BaLaTi2N5 (P4/mmm)

BaLaTi2N5 was derived from BaLaTi2O5 (P4/mmm; itself a constructed crystal) by replacing O by N.

Method
VASP relaxed the cell in r2SCAN, with PBE PAW potentials (N, Ti_sv, Ba_sv_GW, La), a 520 eV cutoff, Gaussian smearing of 0.1 eV. A copy was also relaxed with PBEsol (VASP) and the machine-learned potential SevenNet-l3i5.

Computing times, on virtual CPUs of a shared Intel Xeon server
Method | k-points | One run
r2SCAN (VASP) | 7×7×4 | not given
r2SCAN (GPAW) | 7×7×4 | 20 min on 8 CPUs
PBEsol (VASP) | 7×7×4 | not given
SCAN (VASP) | 7×7×4 | not given
SevenNet-l3i5 | n/a | 1.2 s on 1 CPU
One run is the wall time to compute the 9-atom cell from scratch, at fixed geometry with those k-points, plus any analysis of its bands, orbitals and charges, which differs between methods.

The density of states is a broadened average over interpolated bands, and can be 20% or more from the value at the Fermi level itself.

Properties
Formation energy (eV/atom): r2SCAN gives −1.342, PBEsol gives −1.253, SevenNet-l3i5 gives −1.122
Volume per atom (Å³): r2SCAN gives 14.30, PBEsol gives 13.91, SevenNet-l3i5 gives 14.43
Bulk modulus (GPa): r2SCAN gives 157, PBEsol gives 159, SevenNet-l3i5 gives 152
Density of states at E_F (states/eV per atom): r2SCAN gives 0.59, PBEsol gives 0.61
Shear modulus (GPa): r2SCAN gives 64, PBEsol gives 68, SevenNet-l3i5 gives 65
Debye temperature from elasticity (K): r2SCAN gives 462, PBEsol gives 473, SevenNet-l3i5 gives 463
Highest phonon at Γ (cm⁻¹): PBEsol gives 738, SevenNet-l3i5 gives 731

It has no band gap in r2SCAN, and the states at the Fermi level are mainly N p. The hybrid HSE06 in the program VASP has no result, as it failed a test of convergence.

Stability
At 0 K, PBEsol finds no imaginary vibration at the zone centre.

Structure
Tetragonal, P4/mmm (No. 123), with a = 3.976 Å, c = 8.141 Å
N 1c (1/2, 1/2, 0), 4i (0, 1/2, 0.294)
Ti 2h (1/2, 1/2, 0.234)
Ba 1a (0, 0, 0)
La 1b (0, 0, 1/2)